Relaxed surfaces of SrZn2As2 (Pnma)

Miller indices refer to the conventional cell with roughly a = 9.7 Å, b = 4.2 Å, c = 10.6 Å. A slab's termination, or an adsorbate's site, needn't be the most stable one. Unless it was free, the lattice is the bulk crystal's, which may come from another functional.

A (102) slab with H added as an adsorbate (32 As, 1 H, 16 Sr and 32 Zn atoms), relaxed in RPBE with the first 58 atoms held:
81
Lattice="8.4532 0 0 0 23.0792 0 0 0 26.0945" pbc="T T F"
Sr 1.057 19.971 6.946
Sr 5.283 19.971 6.946
Sr 1.057 1.871 7.735
Sr 5.283 1.871 7.735
As 3.17 22.269 7.713
As 7.397 22.269 7.713
As 3.17 17.934 7.874
As 7.397 17.934 7.874
Zn 1.057 5.527 8.083
Zn 5.283 5.527 8.083
As 3.17 4.152 8.298
As 7.397 4.152 8.298
Zn 1.057 16.746 8.558
Zn 5.283 16.746 8.558
As 1.057 7.869 8.932
As 5.283 7.869 8.932
Zn 1.057 10.411 8.91
Zn 5.283 10.411 8.91
Zn 3.17 20.11 9.429
Zn 7.397 20.11 9.429
Zn 1.057 22.209 9.386
Zn 5.283 22.209 9.386
As 3.17 11.234 9.872
As 7.397 11.234 9.872
As 1.057 14.793 10.072
As 5.283 14.793 10.072
Zn 3.17 8.577 10.18
Zn 7.397 8.577 10.18
Zn 3.17 2.648 10.476
Zn 7.397 2.648 10.476
As 1.057 1.299 10.733
As 5.283 1.299 10.733
Zn 3.17 13.558 10.887
Zn 7.397 13.558 10.887
As 1.057 20.113 10.909
As 5.283 20.113 10.909
Sr 3.17 17.275 11.229
Sr 7.397 17.275 11.229
Sr 1.057 5.788 11.258
Sr 5.283 5.788 11.258
Sr 3.17 22.451 12.337
Sr 7.397 22.451 12.337
Sr 1.057 10.964 12.365
Sr 5.283 10.964 12.365
As 3.17 8.125 12.686
As 7.397 8.125 12.686
Zn 1.057 14.681 12.708
Zn 5.283 14.681 12.708
As 3.17 3.861 12.861
As 7.397 3.861 12.861
Zn 1.057 2.512 13.118
Zn 5.283 2.512 13.118
Zn 1.057 19.662 13.414
Zn 5.283 19.662 13.414
As 3.17 13.446 13.523
As 7.397 13.446 13.523
As 1.057 17.004 13.722
As 5.283 17.004 13.722
Zn 1.059 8.168 14.141
Zn 5.281 8.168 14.141
Zn 3.17 5.993 14.233
Zn 7.397 6.002 14.219
Zn 3.17 17.906 14.684
Zn 7.397 17.853 14.684
As 3.17 20.373 14.668
As 7.397 20.364 14.701
Zn 3.17 11.488 15.043
Zn 7.397 11.485 15.038
As 1.081 0.921 15.109
As 5.259 0.921 15.109
Zn 7.397 22.769 15.467
As 1.057 10.315 15.72
As 5.283 10.315 15.72
Sr 3.17 3.124 15.848
Sr 7.397 3.156 15.805
As 1.057 5.983 15.857
As 5.282 5.983 15.857
Zn 3.17 22.578 16.023
Sr 3.17 8.246 16.644
Sr 7.397 8.244 16.64
H 3.17 22.633 17.602

A (102) slab (32 As, 16 Sr and 32 Zn atoms), relaxed in RPBE with the first 58 atoms held:
80
Lattice="8.4532 0 0 0 23.0792 0 0 0 26.0945" pbc="T T F"
Sr 1.057 19.971 6.946
Sr 5.283 19.971 6.946
Sr 1.057 1.871 7.735
Sr 5.283 1.871 7.735
As 3.17 22.269 7.713
As 7.397 22.269 7.713
As 3.17 17.934 7.874
As 7.397 17.934 7.874
Zn 1.057 5.527 8.083
Zn 5.283 5.527 8.083
As 3.17 4.152 8.298
As 7.397 4.152 8.298
Zn 1.057 16.746 8.558
Zn 5.283 16.746 8.558
As 1.057 7.869 8.932
As 5.283 7.869 8.932
Zn 1.057 10.411 8.91
Zn 5.283 10.411 8.91
Zn 3.17 20.11 9.429
Zn 7.397 20.11 9.429
Zn 1.057 22.209 9.386
Zn 5.283 22.209 9.386
As 3.17 11.234 9.872
As 7.397 11.234 9.872
As 1.057 14.793 10.072
As 5.283 14.793 10.072
Zn 3.17 8.577 10.18
Zn 7.397 8.577 10.18
Zn 3.17 2.648 10.476
Zn 7.397 2.648 10.476
As 1.057 1.299 10.733
As 5.283 1.299 10.733
Zn 3.17 13.558 10.887
Zn 7.397 13.558 10.887
As 1.057 20.113 10.909
As 5.283 20.113 10.909
Sr 3.17 17.275 11.229
Sr 7.397 17.275 11.229
Sr 1.057 5.788 11.258
Sr 5.283 5.788 11.258
Sr 3.17 22.451 12.337
Sr 7.397 22.451 12.337
Sr 1.057 10.964 12.365
Sr 5.283 10.964 12.365
As 3.17 8.125 12.686
As 7.397 8.125 12.686
Zn 1.057 14.681 12.708
Zn 5.283 14.681 12.708
As 3.17 3.861 12.861
As 7.397 3.861 12.861
Zn 1.057 2.512 13.118
Zn 5.283 2.512 13.118
Zn 1.057 19.662 13.414
Zn 5.283 19.662 13.414
As 3.17 13.446 13.523
As 7.397 13.446 13.523
As 1.057 17.004 13.722
As 5.283 17.004 13.722
Zn 1.057 8.196 14.141
Zn 5.283 8.201 14.135
Zn 3.171 6.036 14.208
Zn 7.395 6.036 14.208
Zn 3.169 17.834 14.68
Zn 7.397 17.834 14.68
As 3.17 20.374 14.663
As 7.396 20.374 14.663
Zn 3.168 11.499 15.035
Zn 7.398 11.499 15.035
As 1.057 1.008 15.298
As 5.283 1.008 15.299
Zn 3.17 22.716 15.517
Zn 7.396 22.716 15.517
As 1.057 10.318 15.732
As 5.283 10.32 15.729
Sr 3.17 3.291 15.861
Sr 7.397 3.291 15.861
As 1.057 5.983 15.871
As 5.283 5.978 15.869
Sr 3.176 8.263 16.644
Sr 7.391 8.263 16.644
